Relaxed crystal structures

YInSe3 (R3m), relaxed in vdW-DF3-opt2:
{"group": "R3m", "cell": {"a": 4.142, "c": 28.678}, "sites": [["Y", "3a", 0, 0, 0], ["In", "3a", 0, 0, 0.1856], ["Se", "3a", 0, 0, 0.2751], ["Se", "3a", 0, 0, 0.4784], ["Se", "3a", 0, 0, 0.7165]]}

InSe (P-3m1), relaxed in vdW-DF3-opt2:
{"group": "P-3m1", "cell": {"a": 4.07, "c": 8.188}, "sites": [["In", "2c", 0, 0, 0.171], ["Se", "2d", "1/3", "2/3", 0.3264]]}

InGa2Se3 (P-31m), relaxed in vdW-DF3-opt2:
{"group": "P-31m", "cell": {"a": 6.757, "c": 8.056}, "sites": [["In", "2e", 0, 0, 0.1695], ["Ga", "4h", "1/3", "2/3", 0.154], ["Se", "6k", 0.3578, 0, 0.3069]]}

In3W2Se7 (P-6), relaxed in vdW-DF3-opt2:
{"group": "P-6", "cell": {"a": 6.729, "c": 15.625}, "sites": [["W", "1a", 0, 0, 0], ["W", "3j", 0.4984, 0.0007, 0], ["Se", "2i", "2/3", "1/3", 0.1067], ["Se", "6l", 0.1693, 0.3335, 0.106], ["In", "6l", 0.6667, -0.0005, 0.4107], ["Se", "6l", 0.3345, 0.001, 0.3224]]}

In3W4Se11 (P321), relaxed in vdW-DF3-opt2:
{"group": "P321", "cell": {"a": 6.675, "c": 22.166}, "sites": [["W", "2d", "2/3", "1/3", 0.146], ["W", "6g", 0.1659, 0.3337, 0.1461], ["Se", "2d", "1/3", "2/3", 0.0707], ["Se", "6g", 0.3332, 0.1673, 0.0707], ["Se", "2d", "1/3", "2/3", 0.2217], ["Se", "6g", 0.3333, 0.1683, 0.2212], ["In", "6g", 0.6668, -0.0001, 0.4371], ["Se", "6g", 0.3335, -0.0006, 0.3741]]}

In6W4Se17 (P3), relaxed in vdW-DF3-opt2:
{"group": "P3", "cell": {"a": 6.776, "c": 16.968}, "sites": [["W", "1a", 0, 0, 0], ["W", "3d", 0.4982, 0.0007, 0], ["Se", "1c", "2/3", "1/3", 0.098], ["Se", "3d", 0.1696, 0.3335, 0.0973], ["Se", "1c", "2/3", "1/3", 0.9023], ["Se", "3d", 0.1696, 0.3335, 0.903], ["Se", "3d", 0.3344, 0.0009, 0.2933], ["In", "3d", 0.6668, -0.0004, 0.3766], ["Se", "1a", 0, 0, 0.4774], ["Se", "1b", "1/3", "2/3", 0.4773], ["Se", "1c", "2/3", "1/3", 0.4762], ["In", "1a", 0, 0, 0.6275], ["In", "1b", "1/3", "2/3", 0.6272], ["In", "1c", "2/3", "1/3", 0.6255], ["Se", "3d", 0.3358, 0.0022, 0.7056]]}

In3W4Se11 (P-3), relaxed in vdW-DF3-opt2:
{"group": "P-3", "cell": {"a": 6.678, "c": 22.126}, "sites": [["W", "2d", "2/3", "1/3", 0.1462], ["W", "6g", 0.1659, 0.3336, 0.1463], ["Se", "2d", "1/3", "2/3", 0.0708], ["Se", "6g", 0.3332, 0.1674, 0.0708], ["Se", "2d", "1/3", "2/3", 0.222], ["Se", "6g", 0.3333, 0.1683, 0.2216], ["In", "2c", 0, 0, 0.4368], ["In", "2d", "1/3", "2/3", 0.4396], ["In", "2d", "2/3", "1/3", 0.4345], ["Se", "6g", 0.3307, -0.0065, 0.3739]]}

In3W4Se11 (P3), relaxed in vdW-DF3-opt2:
{"group": "P3", "cell": {"a": 6.652, "c": 21.85}, "sites": [["W", "1c", "2/3", "1/3", 0.153], ["W", "3d", 0.1659, 0.3337, 0.153], ["Se", "1b", "1/3", "2/3", 0.0764], ["Se", "3d", 0.3333, 0.1674, 0.0765], ["Se", "1b", "1/3", "2/3", 0.23], ["Se", "3d", 0.3332, 0.1682, 0.2296], ["W", "1b", "1/3", "2/3", 0.8564], ["W", "3d", 0.3337, 0.1658, 0.8564], ["Se", "1c", "2/3", "1/3", 0.9332], ["Se", "3d", 0.1675, 0.3333, 0.9331], ["Se", "1c", "2/3", "1/3", 0.7795], ["Se", "3d", 0.1682, 0.3332, 0.7799], ["Se", "3d", 0.334, -0.0023, 0.3835], ["In", "1a", 0, 0, 0.4484], ["In", "1b", "1/3", "2/3", 0.4503], ["In", "1c", "2/3", "1/3", 0.4489], ["Se", "3d", 0.668, -0.0005, 0.5347], ["In", "3d", 0.3373, 0.0032, 0.622]]}
